Relaxed surfaces of Ga2SiSe4 (I222)

Miller indices refer to the conventional cell with roughly a = 8.5 Å, b = 7.5 Å, c = 6.1 Å. A slab's termination, or an adsorbate's site, needn't be the most stable one. Unless it was free, the lattice is the bulk crystal's, which may come from another functional.

A (100) slab (8 Ga, 16 Se and 4 Si atoms), relaxed in r2SCAN+rVV10:
28
Lattice="6.0949 0 0 0 7.6881 0 0 0 28.0379" pbc="T T F"
Se 1.598 1.261 6.94
Se 4.497 6.427 6.94
Si 3.047 0 8.148
Ga 0 0 8.205
Ga 0 3.844 8.496
Se 4.456 1.266 9.48
Se 1.639 6.422 9.48
Se 1.401 2.575 10.808
Se 4.694 5.113 10.808
Ga 3.047 0 11.918
Si 0 3.844 12.124
Ga 3.047 3.844 12.055
Se 4.641 2.583 13.346
Se 1.454 5.105 13.346
Se 1.593 1.261 14.692
Se 4.502 6.427 14.692
Si 3.047 0 15.914
Ga 0 0 15.983
Ga 0 3.844 16.12
Se 4.448 1.269 17.23
Se 1.647 6.419 17.23
Se 1.408 2.578 18.558
Se 4.687 5.11 18.558
Ga 3.047 0 19.542
Ga 3.047 3.844 19.833
Si 0 3.844 19.89
Se 4.645 2.583 21.098
Se 1.45 5.105 21.098

A (411) slab (12 Ga, 24 Se and 6 Si atoms), relaxed in r2SCAN+rVV10 with the first 16 atoms held:
42
Lattice="9.8109 0 0 -2.6673 10.3007 0 0 0 24.637" pbc="T T F"
Se 3.117 0.129 10.545
Se 2.25 3.593 10.517
Se 8.932 1.021 10.905
Si 0.345 8.187 11.006
Ga 5.25 8.187 11.006
Ga 1.119 0.101 11.899
Se 2.226 7.404 12.055
Se -0.67 4.558 12.332
Se -1.536 8.022 12.305
Se 5.146 5.45 12.692
Ga 4.131 2.316 12.793
Si 9.037 2.316 12.793
Ga 7.144 4.53 13.687
Se 1.107 1.533 13.843
Se 7.156 2.151 14.092
Se 5.355 8.988 14.12
Se 8.131 1.71 7
Se 3.993 2.497 7.262
Ga -0.039 9.66 7.812
Si 5.506 10.01 7.925
Ga 5.979 1.621 8.216
Se 7.126 8.649 8.259
Se 3.455 9.519 8.628
Se 4.209 6.011 8.7
Si 4.103 3.787 9.147
Se 0.25 6.915 9.099
Ga -0.805 3.757 9.558
Ga 2.285 5.996 10.114
Se 5.999 2.981 10.2
Se 1.338 9.888 14.486
Si 5.253 6.749 14.613
Ga 0.49 6.297 14.833
Ga 3.355 9.001 15.474
Se 7.123 5.92 15.628
Se 4.224 3.143 15.76
Se 3.401 6.635 15.949
Ga 8.896 1.366 16.299
Si 4.159 0.901 16.361
Se 0.086 4.069 16.475
Ga 2.036 2.925 16.602
Se 6.037 0.165 17.389
Se 2.271 0.827 17.647
